Relaxed surfaces of Sr3TaGa3Si2O14 (P321)

Miller indices refer to the conventional cell with roughly a = 8.3 Å, c = 5.1 Å. A slab's termination, or an adsorbate's site, needn't be the most stable one. Unless it was free, the lattice is the bulk crystal's, which may come from another functional.

A (10-10) slab (6 Ga, 28 O, 4 Si, 6 Sr and 2 Ta atoms), relaxed in r2SCAN with the first 20 atoms held:
46
Lattice="5.079 0 0 0 8.3273 0 0 0 30.1746" pbc="T T F"
O 1.171 2.723 12.172
O 1.171 5.482 12.384
O 3.394 7.434 12.678
O 3.908 4.286 13.074
Ga 2.54 3.1 13.323
O 3.394 1.492 13.715
O 1.127 0 13.885
Si 2.721 0 13.885
Sr 0 5.939 14.556
O 1.685 3.565 14.912
O 3.394 7.729 15.263
Sr 0 1.775 15.618
Si 2.358 4.164 16.289
O 3.952 4.164 16.289
O 1.685 5.656 16.46
Ga 2.54 7.264 16.851
O 1.171 0.123 17.1
O 1.685 3.27 17.496
O 3.908 1.318 17.79
O 3.908 6.886 18.003
O 1.973 7.43 7.811
Sr 4.982 6.451 8.483
Si 2.317 8.252 9.131
O 1.609 1.405 9.303
O 3.864 8.263 9.528
O 1.11 4.266 9.875
Ga 2.143 2.806 10.253
O 1.48 7.416 10.352
O 3.84 5.553 10.57
O 3.843 2.779 10.851
Ta 4.974 4.303 11.425
Sr 5.008 0.628 11.523
Ga 2.466 6.381 11.468
Ta 0.105 0.139 18.749
Ga 2.613 2.218 18.707
Sr 0.071 4.792 18.651
O 1.236 6.943 19.324
O 1.239 1.389 19.604
O 3.599 3.253 19.822
Ga 2.936 6.97 19.921
O 3.97 0.102 20.3
O 1.215 4.1 20.647
O 3.47 5.569 20.872
Si 2.762 4.089 21.043
Sr 0.097 2.287 21.692
O 3.106 3.266 22.364

A (10-10) slab (9 Ga, 42 O, 6 Si, 9 Sr and 3 Ta atoms), relaxed in r2SCAN with the first 27 atoms held:
69
Lattice="5.079 0 0 0 8.3273 0 0 0 37.3863" pbc="T T F"
Sr 0 5.939 14.556
O 1.685 3.565 14.912
O 3.394 7.729 15.263
Sr 0 1.775 15.618
Si 2.358 4.164 16.289
O 3.952 4.164 16.289
O 1.685 5.656 16.46
Ga 2.54 7.264 16.851
O 1.171 0.123 17.1
O 1.685 3.27 17.496
O 3.908 1.318 17.79
O 3.908 6.886 18.003
Ta 0 0 18.693
Ga 2.54 2.127 18.693
Sr 0 4.777 18.693
O 1.171 6.886 19.383
O 1.171 1.318 19.596
O 3.394 3.27 19.89
O 3.908 0.123 20.286
Ga 2.54 7.264 20.535
O 3.394 5.656 20.926
O 1.127 4.164 21.097
Si 2.721 4.164 21.097
Sr 0 1.775 21.768
O 1.685 7.729 22.123
O 3.394 3.565 22.475
Sr 0 5.939 22.83
O 2.059 7.383 7.847
Sr 5.037 6.461 8.492
Si 2.385 8.261 9.137
O 1.705 1.431 9.209
O 3.929 8.272 9.546
O 1.19 4.345 9.839
Ga 2.225 2.841 10.164
O 1.534 7.47 10.39
O 3.896 5.586 10.612
O 3.957 2.807 10.732
Ta 5.031 4.298 11.379
Sr 5.023 0.652 11.539
Ga 2.476 6.375 11.49
O 1.377 2.729 11.952
O 1.231 5.414 12.435
O 3.386 7.41 12.729
O 4.018 4.211 13.088
Ga 2.558 3.14 13.321
O 3.381 1.502 13.712
O 1.11 0.022 13.916
Si 2.707 0.009 13.902
Si 2.372 0.009 23.485
O 3.969 0.022 23.47
O 1.698 1.502 23.675
Ga 2.521 3.14 24.065
O 1.061 4.211 24.299
O 1.693 7.41 24.657
O 3.848 5.414 24.951
O 3.702 2.729 25.434
Sr 0.056 0.652 25.847
Ga 2.603 6.375 25.896
Ta 0.048 4.298 26.007
O 1.122 2.807 26.655
O 1.184 5.586 26.774
O 3.545 7.47 26.996
Ga 2.854 2.841 27.222
O 3.889 4.345 27.547
O 1.15 8.272 27.84
O 3.374 1.431 28.177
Si 2.694 8.261 28.249
Sr 0.042 6.461 28.894
O 3.02 7.383 29.539
